Relaxed point defects in RbSn3As3 (Pnma)

Each is one defect in a periodic cell, named by the atoms that it adds and removes. Nearby atoms may have rearranged, and its site needn't be the most stable one. Unless it was free, the lattice is the bulk crystal's, which may come from another functional.

One interstitial As atom (As37Rb12Sn36, charge +3), loosely relaxed in r2SCAN+rVV10:
85
Lattice="10.4027 0 0 0 12.3266 0 0 0 19.6169" pbc="T T T"
Rb 2.112 1.037 0.675
Rb 2.13 5.134 0.694
Rb 2.127 9.225 0.681
As 6.365 1.013 1.332
As 6.351 9.23 1.332
As 6.371 5.12 1.37
Sn 4.866 3.061 2.333
Sn 4.834 11.285 2.267
As 10 11.295 2.346
As 10.035 3.098 2.4
Sn 4.887 7.164 2.369
As 10.032 7.178 2.407
Sn 8.43 1.042 2.896
Sn 8.416 9.222 2.897
Sn 8.425 5.132 2.973
As 2.654 1.087 4.282
As 2.632 5.158 4.257
As 2.635 9.223 4.286
Sn 1.029 11.317 4.575
Sn 0.951 3.114 4.713
Sn 0.931 7.178 4.729
Sn 6.02 11.294 4.964
Sn 6.069 3.198 5.052
Sn 6.073 7.072 5.079
As 7.751 1.042 5.447
As 7.753 9.243 5.452
As 7.853 5.13 5.553
As 9.217 11.313 6.21
Sn 3.23 1.017 6.848
Sn 3.139 5.139 6.833
Sn 3.23 9.268 6.845
Sn 10.041 3.057 7.341
As 4.783 3.112 7.387
As 4.773 7.177 7.401
Sn 10.028 7.178 7.376
As 4.845 11.308 7.368
As 1.071 5.12 8.418
As 1.334 1.262 8.639
As 1.333 8.987 8.63
Sn 0.075 11.286 8.573
Rb 7.267 1.106 9.033
Rb 7.265 9.172 9.018
Rb 7.339 5.142 9.061
Rb 3.157 3.238 10.66
Rb 3.162 7.038 10.667
Rb 3.201 11.302 10.662
As 9.261 3.104 11.146
As 9.251 7.209 11.15
As 9.448 11.321 11.182
As 5.557 1.07 12.148
Sn 0.426 1.183 12.25
As 5.614 5.131 12.205
Sn 0.303 5.164 12.217
As 5.544 9.197 12.151
Sn 0.432 9.139 12.255
Sn 7.105 11.296 12.604
Sn 7.203 3.085 12.744
Sn 7.194 7.193 12.746
As 2.525 11.298 14.039
As 2.533 3.075 14.057
As 2.539 7.19 14.061
Sn 4.216 1.02 14.478
Sn 4.222 5.136 14.49
Sn 4.212 9.26 14.484
Sn 9.43 1.051 14.822
Sn 9.432 9.218 14.826
Sn 9.42 5.137 14.86
As 7.76 11.294 15.14
As 7.741 3.075 15.297
As 7.739 7.19 15.298
Sn 1.948 3.079 16.62
Sn 1.958 7.204 16.622
Sn 1.945 11.299 16.598
As 0.336 1.013 17.136
Sn 5.493 1.021 17.12
Sn 5.497 5.143 17.133
As 0.336 9.25 17.143
Sn 5.49 9.28 17.12
As 0.36 5.14 17.166
As 4.043 3.075 18.177
As 4.05 7.205 18.181
As 4.014 11.309 18.172
Rb 8.227 11.293 18.727
Rb 8.232 3.084 18.776
Rb 8.224 7.181 18.772

One interstitial As atom (As37Rb12Sn36, charge -1), relaxed in r2SCAN+rVV10:
85
Lattice="10.4027 0 0 0 12.3266 0 0 0 19.6169" pbc="T T T"
Rb 2.204 0.956 0.779
Rb 2.165 5.27 0.754
Rb 2.786 9.259 0.922
As 6.475 1.06 1.545
As 6.394 9.239 1.546
As 6.457 5.084 1.556
As 10.178 11.316 2.438
As 10.176 3.097 2.464
As 10.179 7.207 2.452
Sn 4.955 3.064 2.569
Sn 5.016 7.11 2.622
Sn 5.026 11.357 2.616
Sn 8.588 5.148 3.046
Sn 8.573 9.256 2.953
Sn 8.594 1.032 3.057
As 2.761 1.034 4.338
As 2.752 5.179 4.333
As 2.74 9.267 4.371
Sn 1.103 3.097 4.775
Sn 1.044 7.211 4.796
Sn 1.052 11.316 4.779
Sn 6.283 3.094 5.181
Sn 6.345 7.2 5.199
Sn 6.343 11.314 5.2
As 7.987 1.072 5.621
As 7.995 5.128 5.612
As 8.027 9.265 5.558
Sn 3.337 1.036 6.894
Sn 3.332 5.149 6.889
Sn 3.339 9.251 6.906
Sn 10.186 3.074 7.399
Sn 10.188 7.181 7.43
Sn 10.188 11.295 7.411
As 4.923 3.099 7.482
As 4.939 7.2 7.475
As 4.936 11.315 7.475
As 1.248 1.029 8.444
As 1.25 5.13 8.448
As 1.248 9.248 8.458
Rb 7.405 1.043 9.033
Rb 7.408 5.134 9.028
Rb 7.417 9.253 9.003
Rb 2.984 3.081 10.593
Rb 2.999 7.195 10.588
Rb 2.994 11.305 10.599
As 9.175 3.094 11.19
As 9.137 7.199 11.192
As 9.13 11.315 11.194
As 5.472 1.05 12.144
As 5.469 5.101 12.131
Sn 0.216 1.032 12.229
Sn 0.218 5.167 12.233
As 5.461 9.243 12.158
Sn 0.184 9.266 12.232
Sn 7.088 3.082 12.731
Sn 7.038 7.178 12.726
Sn 7.042 11.312 12.738
As 2.374 3.056 14.025
As 2.421 7.149 13.986
As 2.432 11.318 14.007
Sn 4.102 1.046 14.441
Sn 4.08 5.099 14.409
Sn 4.067 9.235 14.435
Sn 9.303 1.009 14.859
Sn 9.306 5.145 14.861
Sn 9.243 9.244 14.85
As 7.64 3.07 15.3
As 7.585 7.169 15.285
As 7.583 11.301 15.304
Sn 1.782 3.084 16.595
Sn 1.886 7.138 16.568
Sn 1.876 11.355 16.58
Sn 5.364 5.061 17.025
Sn 5.399 9.271 17.027
Sn 5.376 1.107 17.076
As 0.368 9.226 17.072
As 0.212 1.016 17.184
As 0.217 5.15 17.182
As 3.862 3.095 18.149
As 3.99 7.162 18.082
As 3.977 11.338 18.103
Rb 7.74 7.038 18.762
Rb 7.945 11.363 18.813
Rb 8.165 3.087 18.856
As 10.238 8.997 19.311

One interstitial As atom (As37Rb12Sn36, charge -3), loosely relaxed in r2SCAN+rVV10:
85
Lattice="10.4027 0 0 0 12.3266 0 0 0 19.6169" pbc="T T T"
As 10.321 9.32 0.291
Rb 2.201 0.92 0.758
Rb 2.213 5.224 0.767
Rb 3.032 9.227 0.798
As 6.51 1.076 1.589
As 6.522 5.088 1.581
As 6.386 9.244 1.584
As 10.214 7.305 2.315
As 10.192 11.272 2.382
Sn 4.961 3.079 2.538
As 10.164 3.093 2.489
Sn 5.042 7.081 2.643
Sn 5.028 11.387 2.644
Sn 8.566 9.265 2.975
Sn 8.625 1.015 3.139
Sn 8.651 5.201 3.114
As 2.698 9.261 4.332
As 2.77 1.036 4.363
As 2.743 5.172 4.361
Sn 1.098 3.09 4.788
Sn 1.002 7.195 4.761
Sn 1.033 11.328 4.779
Sn 6.204 3.103 5.205
Sn 6.328 7.185 5.234
Sn 6.313 11.323 5.239
As 8.002 9.266 5.594
As 7.906 1.104 5.689
As 7.932 5.099 5.668
Sn 3.305 1.014 6.925
Sn 3.289 5.154 6.921
Sn 3.296 9.236 6.874
Sn 10.154 3.055 7.414
Sn 10.156 7.179 7.441
Sn 10.161 11.267 7.435
As 4.858 3.094 7.531
As 4.91 7.198 7.496
As 4.902 11.292 7.504
As 1.212 1.007 8.471
As 1.201 5.128 8.474
As 1.24 9.231 8.483
Rb 7.32 1.063 9.04
Rb 7.339 5.091 9.025
Rb 7.361 9.246 9.001
Rb 2.968 3.075 10.599
Rb 3.005 7.187 10.589
Rb 3.007 11.286 10.598
As 9.133 7.166 11.062
As 9.126 11.339 11.068
As 9.165 3.078 11.162
As 5.449 1.038 12.113
As 5.468 5.095 12.09
As 5.484 9.235 12.099
Sn 0.132 9.262 12.097
Sn 0.219 1.015 12.175
Sn 0.211 5.161 12.172
Sn 7.063 3.072 12.698
Sn 7.079 7.181 12.675
Sn 7.079 11.3 12.687
As 2.386 3.07 14.016
As 2.426 7.16 13.995
As 2.408 11.291 14.018
Sn 4.083 1.021 14.415
Sn 4.1 5.118 14.397
Sn 4.097 9.233 14.386
Sn 9.322 0.982 14.821
Sn 9.303 5.145 14.813
Sn 9.455 9.199 14.83
As 7.641 7.205 15.215
As 7.678 11.222 15.224
As 7.657 3.051 15.257
Sn 1.788 3.085 16.579
Sn 1.796 7.261 16.578
Sn 1.816 11.234 16.613
Sn 5.412 1.111 17.013
Sn 5.415 5.077 17.011
Sn 5.412 9.251 16.987
As 0.222 5.157 17.139
As 0.231 1.005 17.152
As 0.207 9.25 17.486
As 3.987 7.131 18.006
As 4.011 11.359 18.03
As 3.888 3.087 18.112
Rb 7.918 7.156 18.791
Rb 7.882 11.365 18.79
Rb 8.187 3.086 18.863

One interstitial As atom (As37Rb12Sn36, charge +2, atomic moments summing to 0.6 μB), loosely relaxed in r2SCAN+rVV10:
85
Lattice="10.4027 0 0 0 12.3266 0 0 0 19.6169" pbc="T T T"
Rb 2.121 1.043 0.672
Rb 2.119 5.144 0.703
Rb 2.133 9.218 0.679
As 6.365 1.026 1.306
As 6.414 5.122 1.343
As 6.369 9.218 1.313
As 10.029 11.296 2.197
Sn 4.891 3.084 2.331
Sn 4.874 11.28 2.265
As 10.062 3.09 2.365
Sn 4.92 7.146 2.365
As 10.059 7.191 2.368
Sn 8.455 1.024 2.846
Sn 8.471 5.136 2.941
Sn 8.451 9.241 2.862
As 2.72 1.111 4.229
As 2.696 9.204 4.231
As 2.635 5.169 4.255
Sn 1.099 11.321 4.43
Sn 0.974 3.101 4.688
Sn 0.939 7.201 4.709
Sn 6.083 11.3 4.946
Sn 6.116 3.209 5.036
Sn 6.137 7.069 5.057
As 7.815 1.041 5.405
As 7.831 9.267 5.425
As 7.912 5.132 5.524
As 9.352 11.329 6.023
Sn 3.27 1.019 6.806
Sn 3.181 5.139 6.826
Sn 3.285 9.264 6.8
Sn 10.079 3.033 7.338
As 4.882 11.311 7.334
As 4.825 3.114 7.365
As 4.828 7.169 7.368
Sn 10.082 7.203 7.388
As 1.102 5.112 8.398
Sn 10.389 11.266 8.508
As 1.36 1.218 8.565
As 1.394 9.017 8.571
Rb 7.275 1.085 9.028
Rb 7.359 5.135 9.048
Rb 7.263 9.196 9.025
Rb 3.108 3.19 10.681
Rb 3.126 7.069 10.694
Rb 3.172 11.298 10.667
As 9.221 3.091 11.179
As 9.213 7.213 11.176
As 9.249 11.319 11.244
As 5.524 1.048 12.213
As 5.572 5.125 12.224
Sn 0.275 5.162 12.225
As 5.52 9.214 12.21
Sn 0.33 1.1 12.258
Sn 0.328 9.218 12.256
Sn 7.161 3.076 12.771
Sn 7.153 7.191 12.767
Sn 7.07 11.296 12.778
As 2.496 3.081 14.09
As 2.499 7.18 14.09
As 2.495 11.295 14.075
Sn 4.173 1.028 14.52
Sn 4.191 5.134 14.517
Sn 4.172 9.243 14.518
Sn 9.395 1.03 14.881
Sn 9.404 5.137 14.875
Sn 9.392 9.243 14.877
As 7.722 3.08 15.321
As 7.718 7.183 15.317
As 7.708 11.296 15.322
Sn 1.918 3.089 16.647
Sn 1.926 7.187 16.648
Sn 1.918 11.303 16.633
Sn 5.474 1.039 17.148
Sn 5.478 9.269 17.142
As 0.322 1.023 17.19
As 0.318 5.135 17.197
Sn 5.48 5.149 17.152
As 0.326 9.241 17.184
As 4.014 3.092 18.199
As 4.022 7.199 18.198
As 4.003 11.308 18.188
Rb 8.241 3.077 18.77
Rb 8.232 7.19 18.768
Rb 8.208 11.297 18.755

One interstitial As atom (As37Rb12Sn36, charge -2, atomic moments summing to 0.6 μB), loosely relaxed in r2SCAN+rVV10:
85
Lattice="10.4027 0 0 0 12.3266 0 0 0 19.6169" pbc="T T T"
As 10.258 9.357 0.019
Rb 2.195 0.918 0.761
Rb 2.207 5.227 0.778
Rb 2.918 9.225 0.877
As 6.485 1.076 1.567
As 6.494 5.094 1.552
As 6.374 9.245 1.553
As 10.19 7.237 2.385
As 10.188 11.296 2.403
Sn 4.959 3.082 2.545
As 10.178 3.086 2.469
Sn 5.03 7.093 2.63
Sn 5.02 11.379 2.626
Sn 8.571 9.26 2.926
Sn 8.607 1.024 3.087
Sn 8.618 5.156 3.072
As 2.76 1.028 4.341
As 2.747 5.171 4.339
As 2.719 9.263 4.351
Sn 1.102 3.089 4.773
Sn 1.027 7.2 4.769
Sn 1.036 11.316 4.774
Sn 6.246 3.097 5.185
Sn 6.342 7.194 5.21
Sn 6.332 11.31 5.209
As 7.947 1.083 5.642
As 7.968 5.112 5.633
As 8.028 9.262 5.55
Sn 3.323 1.025 6.899
Sn 3.316 5.15 6.895
Sn 3.32 9.242 6.888
Sn 10.174 3.065 7.393
Sn 10.18 7.177 7.417
Sn 10.178 11.282 7.412
As 4.893 3.096 7.499
As 4.929 7.197 7.478
As 4.921 11.304 7.479
As 1.233 1.019 8.447
As 1.231 5.128 8.447
As 1.242 9.237 8.459
Rb 7.377 1.055 9.031
Rb 7.384 5.106 9.028
Rb 7.404 9.248 8.994
Rb 2.962 3.078 10.597
Rb 2.987 7.189 10.598
Rb 2.987 11.291 10.602
As 9.128 7.171 11.136
As 9.128 11.328 11.14
As 9.168 3.082 11.192
As 5.453 1.044 12.126
As 5.462 5.088 12.118
As 5.47 9.236 12.143
Sn 0.217 1.021 12.217
Sn 0.213 5.159 12.217
Sn 0.158 9.256 12.156
Sn 7.07 3.07 12.722
Sn 7.05 7.169 12.705
Sn 7.055 11.308 12.711
As 2.382 3.07 14.03
As 2.421 7.155 14.017
As 2.417 11.298 14.024
Sn 4.084 1.033 14.422
Sn 4.095 5.111 14.42
Sn 4.08 9.231 14.427
Sn 9.302 5.144 14.849
Sn 9.336 9.214 14.837
Sn 9.31 0.99 14.85
As 7.648 3.057 15.285
As 7.601 7.181 15.256
As 7.622 11.255 15.259
Sn 1.789 3.074 16.597
Sn 1.844 7.204 16.599
Sn 1.856 11.283 16.61
Sn 5.381 1.115 17.031
Sn 5.395 5.069 17.038
Sn 5.409 9.247 17.02
As 0.227 0.996 17.174
As 0.23 5.148 17.167
As 0.266 9.251 17.292
As 3.877 3.085 18.143
As 3.996 7.141 18.066
As 4.007 11.344 18.077
Rb 7.918 7.124 18.785
Rb 7.841 11.413 18.765
Rb 8.179 3.082 18.857

Rb in place of one Sn atom (As36Rb13Sn35, charge +1), relaxed in r2SCAN+rVV10:
84
Lattice="10.4027 0 0 0 12.3266 0 0 0 19.6169" pbc="T T T"
Rb 2.073 1.029 0.781
Rb 2.155 5.201 0.798
Rb 2.156 9.163 0.797
As 6.399 5.108 1.377
As 6.399 9.246 1.384
As 6.22 1.009 1.476
As 10.102 3.11 2.362
Sn 4.952 7.17 2.419
As 10.081 7.193 2.393
As 10.098 11.277 2.36
Sn 4.846 3.147 2.495
Sn 4.848 11.188 2.503
Sn 8.516 1.027 2.847
Sn 8.482 5.14 2.939
Sn 8.482 9.236 2.947
As 2.732 1.037 4.24
As 2.701 5.155 4.268
As 2.706 9.241 4.258
Sn 1.041 3.076 4.689
Sn 1.011 7.193 4.716
Sn 1.044 11.309 4.681
Sn 6.244 3.102 5.065
Sn 6.25 7.192 5.064
Sn 6.254 11.285 5.067
As 7.931 1.038 5.404
As 7.937 5.143 5.504
As 7.941 9.243 5.512
Sn 3.322 1.027 6.804
Sn 3.318 5.131 6.822
Sn 3.321 9.254 6.815
Sn 10.19 3.072 7.342
Sn 10.19 11.28 7.332
As 4.923 3.081 7.375
As 4.912 7.198 7.375
Sn 10.198 7.181 7.397
As 4.926 11.313 7.373
As 1.247 1.016 8.371
As 1.247 5.115 8.408
As 1.252 9.258 8.403
Rb 7.571 1.023 8.947
Rb 7.436 5.128 9.038
Rb 7.426 9.256 9.054
Rb 3.099 3.03 10.574
Rb 2.995 7.191 10.563
Rb 3.091 11.33 10.601
As 9.355 3.158 11.238
As 9.337 11.213 11.248
As 9.356 7.191 11.312
As 5.676 1.021 11.804
As 5.551 5.139 12.16
As 5.541 9.22 12.175
Sn 0.34 1.02 12.261
Sn 7.135 3.02 12.635
Sn 0.249 5.095 12.607
Sn 0.329 9.29 12.555
Sn 7.123 11.34 12.647
Sn 7.159 7.18 12.773
As 2.261 3.235 13.909
As 2.44 7.178 13.981
As 2.319 11.206 13.992
Sn 4.077 5.096 14.413
Sn 4.077 9.285 14.436
Sn 9.355 1.014 14.849
Rb 4.702 1.038 14.998
Sn 9.239 9.257 15.024
Sn 9.191 5.119 15.069
As 7.594 2.996 15.263
As 7.607 11.342 15.277
As 7.541 7.193 15.384
Sn 1.838 3.067 16.51
Sn 1.848 11.311 16.543
Sn 1.851 7.183 16.565
Sn 5.393 5.125 17.063
Sn 5.388 9.289 17.102
As 0.262 1.024 17.164
As 0.302 5.122 17.259
As 0.299 9.229 17.251
As 3.936 7.182 18.111
Sn 5.513 1.032 18.243
As 3.833 3.167 18.233
As 3.825 11.222 18.279
Rb 8.313 3.143 18.801
Rb 8.143 7.185 18.834
Rb 8.318 11.225 18.819

Rb in place of one Sn atom (As36Rb13Sn35, charge +3), relaxed in r2SCAN+rVV10:
84
Lattice="10.4027 0 0 0 12.3266 0 0 0 19.6169" pbc="T T T"
Rb 2.068 1.026 0.802
Rb 2.144 5.191 0.84
Rb 2.149 9.177 0.838
As 6.364 5.108 1.346
As 6.361 9.247 1.349
As 6.188 1.014 1.428
As 10.086 3.108 2.344
As 10.083 11.271 2.341
Sn 4.924 7.17 2.411
As 10.06 7.192 2.372
Sn 4.824 3.149 2.469
Sn 4.826 11.195 2.466
Sn 8.5 1.023 2.808
Sn 8.458 5.136 2.906
Sn 8.455 9.234 2.909
As 2.702 1.032 4.234
As 2.68 5.148 4.258
As 2.685 9.24 4.254
Sn 1.016 3.073 4.673
Sn 0.996 7.19 4.69
Sn 1.017 11.306 4.667
Sn 6.219 3.103 5.031
Sn 6.231 7.19 5.04
Sn 6.22 11.283 5.028
As 7.893 1.031 5.35
As 7.913 5.136 5.465
As 7.91 9.25 5.466
Sn 3.304 1.026 6.786
Sn 3.3 5.13 6.805
Sn 3.302 9.25 6.804
As 4.909 3.081 7.342
Sn 10.176 3.078 7.319
As 4.911 11.31 7.338
Sn 10.176 11.282 7.312
As 4.896 7.195 7.351
Sn 10.19 7.179 7.364
As 1.221 1.021 8.355
As 1.228 5.119 8.393
As 1.228 9.253 8.391
Rb 7.518 1.026 8.863
Rb 7.432 5.15 8.954
Rb 7.44 9.243 8.966
Rb 3.156 3.04 10.448
Rb 3.042 7.185 10.514
Rb 3.151 11.329 10.456
As 9.366 3.209 11.243
As 9.345 11.198 11.27
As 9.766 7.207 11.52
As 5.7 1.025 11.805
As 5.656 5.178 12.145
Sn 0.369 1.036 12.213
As 5.646 9.192 12.153
Sn 7.15 3.015 12.659
Sn 7.132 11.356 12.683
Sn 7.306 7.186 12.763
Sn 0.155 4.948 12.851
Sn 0.124 9.459 12.888
As 2.285 3.416 13.81
As 2.273 10.967 13.818
As 2.597 7.172 14.04
Sn 4.238 5.152 14.457
Sn 4.238 9.205 14.454
Sn 9.358 1.022 14.818
Rb 4.522 1.013 14.942
As 7.544 2.938 15.303
Sn 9.089 5.087 15.258
Sn 9.068 9.28 15.283
As 7.54 11.43 15.337
As 7.456 7.169 15.417
Sn 1.849 3.121 16.447
Sn 1.833 11.251 16.457
Sn 1.91 7.182 16.581
As 0.331 1.025 17.072
Sn 5.424 5.109 17.195
Sn 5.407 9.302 17.212
As 0.343 5.134 17.309
As 0.338 9.219 17.313
Sn 5.533 1.032 18.201
As 3.806 3.154 18.201
As 3.957 7.185 18.173
As 3.78 11.239 18.211
Rb 8.356 3.116 18.871
Rb 8.182 7.185 18.915
Rb 8.356 11.257 18.89

Rb in place of one Sn atom (As36Rb13Sn35, charge -1), relaxed in r2SCAN+rVV10:
84
Lattice="10.4027 0 0 0 12.3266 0 0 0 19.6169" pbc="T T T"
Rb 2.202 1.033 0.796
Rb 2.175 5.125 0.774
Rb 2.171 9.256 0.768
As 6.464 1.016 1.411
As 6.463 5.129 1.42
As 6.461 9.231 1.418
Sn 4.982 3.064 2.431
As 10.127 3.083 2.431
Sn 4.976 7.172 2.443
As 10.125 7.195 2.407
Sn 4.979 11.28 2.43
As 10.128 11.306 2.426
Sn 8.53 1.026 2.982
Sn 8.535 5.136 2.983
Sn 8.535 9.245 2.981
As 2.726 1.034 4.293
As 2.73 5.131 4.257
As 2.73 9.262 4.256
Sn 1.065 7.19 4.717
Sn 1.04 3.08 4.761
Sn 1.041 11.303 4.756
Sn 6.287 3.086 5.074
Sn 6.279 7.191 5.095
Sn 6.285 11.302 5.074
As 7.96 1.035 5.549
As 7.967 5.143 5.548
As 7.964 9.254 5.545
Sn 3.361 1.026 6.831
Sn 3.313 5.13 6.809
Sn 3.311 9.252 6.808
As 4.939 3.099 7.377
As 4.883 7.196 7.381
Sn 10.174 7.172 7.369
As 4.94 11.289 7.378
Sn 10.178 11.292 7.448
Sn 10.182 3.053 7.459
As 1.325 1.015 8.443
As 1.262 5.14 8.408
As 1.258 9.223 8.405
Rb 7.32 5.244 9.019
Rb 7.328 9.144 9.018
Rb 7.355 1.034 9.063
Rb 3.247 3.266 10.512
Rb 3.25 11.11 10.517
Rb 2.906 7.185 10.731
As 9.017 3.194 11.06
As 8.993 11.215 11.074
As 9.182 7.197 11.235
Rb 0.9 1.037 11.935
As 5.437 1.02 12.235
Sn 0.139 5.068 12.196
Sn 0.138 9.349 12.177
As 5.48 5.152 12.281
As 5.46 9.215 12.291
Sn 7.103 3.068 12.736
Sn 7.099 7.191 12.788
Sn 7.082 11.3 12.752
As 2.511 3.074 14.162
As 2.435 7.187 14.152
As 2.492 11.31 14.157
Sn 4.201 1.026 14.594
Sn 4.15 5.149 14.581
Sn 4.125 9.226 14.587
Sn 9.418 1.017 14.886
Sn 9.313 5.082 14.887
Sn 9.323 9.288 14.878
As 7.612 3.051 15.329
As 7.691 7.185 15.338
As 7.612 11.307 15.335
Sn 1.865 3.054 16.706
Sn 1.842 7.186 16.695
Sn 1.857 11.332 16.709
Sn 5.453 1.042 17.228
As 0.256 5.11 17.217
Sn 5.426 5.168 17.21
Sn 5.42 9.248 17.209
As 0.255 9.252 17.213
As 0.27 1.026 17.348
As 3.974 3.095 18.244
As 3.965 11.307 18.247
As 3.921 7.2 18.257
Rb 8.205 3.08 18.791
Rb 8.21 7.189 18.805
Rb 8.208 11.297 18.787

Rb in place of one Sn atom (As36Rb13Sn35, charge -3), relaxed in r2SCAN+rVV10:
84
Lattice="10.4027 0 0 0 12.3266 0 0 0 19.6169" pbc="T T T"
Rb 2.127 1.034 0.82
Rb 2.142 5.233 0.845
Rb 2.133 9.149 0.851
As 6.091 1.001 1.172
As 6.487 5.09 1.429
As 6.496 9.245 1.43
As 10.215 3.116 2.409
Sn 5.027 7.167 2.427
As 10.139 7.201 2.424
As 10.2 11.325 2.405
Sn 4.926 3.098 2.491
Sn 4.924 11.224 2.48
Sn 8.441 1.069 2.974
Sn 8.591 5.116 2.969
Sn 8.601 9.292 2.966
As 2.793 1.045 4.259
As 2.848 5.186 4.29
As 2.814 9.232 4.276
Sn 1.138 3.121 4.688
Sn 1.111 7.192 4.729
Sn 1.123 11.297 4.685
Sn 6.385 3.022 5.1
Sn 6.324 7.204 5.073
Sn 6.392 11.396 5.081
As 8 5.151 5.527
As 7.997 9.284 5.524
As 8.101 1.058 5.73
Sn 3.385 1.031 6.817
Sn 3.407 5.14 6.847
Sn 3.403 9.253 6.828
Sn 10.231 3.067 7.32
Sn 10.232 11.262 7.323
As 4.985 3.076 7.397
As 4.998 7.205 7.401
Sn 10.235 7.169 7.387
As 4.988 11.318 7.373
As 1.294 1.013 8.359
As 1.316 5.118 8.395
As 1.325 9.237 8.389
Rb 7.564 1.003 9.049
Rb 7.424 5.103 9.025
Rb 7.413 9.274 9.024
Rb 3.033 3.033 10.648
Rb 3.027 7.189 10.607
Rb 3.023 11.332 10.651
As 9.252 3.13 11.181
As 9.095 7.207 11.194
As 9.253 11.244 11.208
As 5.583 1.012 11.819
Sn 0.258 1.042 12.224
As 5.432 5.108 12.191
As 5.424 9.248 12.203
Sn 0.278 5.179 12.276
Sn 0.288 9.225 12.306
Sn 7.066 3.019 12.607
Sn 7.061 11.343 12.622
Sn 7.015 7.182 12.722
As 2.237 3.122 14.008
As 2.261 11.215 14.029
As 2.41 7.166 14.084
Sn 3.98 5.049 14.471
Sn 3.992 9.292 14.487
Sn 9.325 1.019 14.83
Sn 9.299 5.149 14.858
Sn 9.292 9.221 14.868
Rb 4.715 1.025 15.001
As 7.627 3.061 15.203
As 7.631 11.299 15.225
As 7.581 7.178 15.293
Sn 1.768 3.057 16.529
Sn 1.765 11.298 16.541
Sn 1.805 7.176 16.643
Sn 5.321 5.086 17.108
Sn 5.315 9.296 17.135
As 0.18 1.014 17.181
As 0.193 5.128 17.214
As 0.191 9.217 17.214
Sn 5.28 1.024 18.233
As 3.922 7.176 18.171
As 3.696 3.221 18.281
As 3.691 11.161 18.293
Rb 8.233 3.091 18.799
Rb 8.079 7.175 18.762
Rb 8.23 11.263 18.812

Rb in place of one Sn atom (As36Rb13Sn35, charge +2, atomic moments summing to 0.5 μB), relaxed in r2SCAN+rVV10:
84
Lattice="10.4027 0 0 0 12.3266 0 0 0 19.6169" pbc="T T T"
Rb 2.067 1.028 0.79
Rb 2.142 5.195 0.822
Rb 2.143 9.171 0.816
As 6.374 5.11 1.353
As 6.371 9.246 1.36
As 6.196 1.01 1.452
As 10.085 3.109 2.347
As 10.082 11.271 2.343
Sn 4.928 7.17 2.409
As 10.061 7.192 2.378
Sn 4.829 3.149 2.476
Sn 4.829 11.189 2.482
Sn 8.502 1.023 2.821
Sn 8.461 5.138 2.917
Sn 8.458 9.233 2.924
As 2.709 1.034 4.231
As 2.689 9.239 4.25
As 2.684 5.15 4.258
Sn 1.021 3.074 4.673
Sn 0.997 7.19 4.696
Sn 1.024 11.306 4.666
Sn 6.225 3.1 5.043
Sn 6.232 7.191 5.047
Sn 6.229 11.281 5.044
As 7.904 1.031 5.369
As 7.916 5.139 5.477
As 7.919 9.244 5.485
Sn 3.309 1.024 6.789
Sn 3.306 5.129 6.808
Sn 3.309 9.252 6.803
Sn 10.182 3.077 7.325
Sn 10.18 11.278 7.314
As 4.912 3.078 7.353
As 4.899 7.195 7.359
Sn 10.191 7.179 7.373
As 4.915 11.311 7.353
As 1.231 1.016 8.357
As 1.236 5.116 8.396
As 1.237 9.254 8.39
Rb 7.559 1.019 8.912
Rb 7.438 5.141 8.999
Rb 7.438 9.244 9.012
Rb 3.131 3.028 10.51
Rb 3.122 11.326 10.533
Rb 3 7.19 10.551
As 9.365 3.179 11.248
As 9.347 11.197 11.261
As 9.531 7.175 11.404
As 5.7 1.019 11.808
Sn 0.355 1.019 12.238
As 5.597 5.153 12.155
As 5.594 9.205 12.17
Sn 7.147 3.019 12.652
Sn 0.201 5.016 12.747
Sn 0.286 9.358 12.701
Sn 7.141 11.343 12.669
Sn 7.222 7.175 12.776
As 2.275 3.331 13.862
As 2.329 11.119 13.927
As 2.508 7.182 14.022
Sn 4.158 5.134 14.438
Sn 4.164 9.243 14.453
Sn 9.361 1.013 14.839
Rb 4.638 1.045 14.981
Sn 9.184 9.266 15.126
Sn 9.136 5.115 15.172
As 7.579 2.969 15.288
As 7.587 11.373 15.309
As 7.504 7.196 15.408
Sn 1.843 3.104 16.485
Sn 1.857 11.292 16.515
Sn 1.881 7.192 16.585
As 0.303 1.031 17.123
Sn 5.41 5.119 17.129
Sn 5.403 9.294 17.167
As 0.322 5.137 17.291
As 0.322 9.236 17.282
As 3.949 7.183 18.15
Sn 5.529 1.035 18.233
As 3.821 3.163 18.222
As 3.814 11.232 18.263
Rb 8.339 3.131 18.837
Rb 8.168 7.189 18.87
Rb 8.336 11.238 18.852
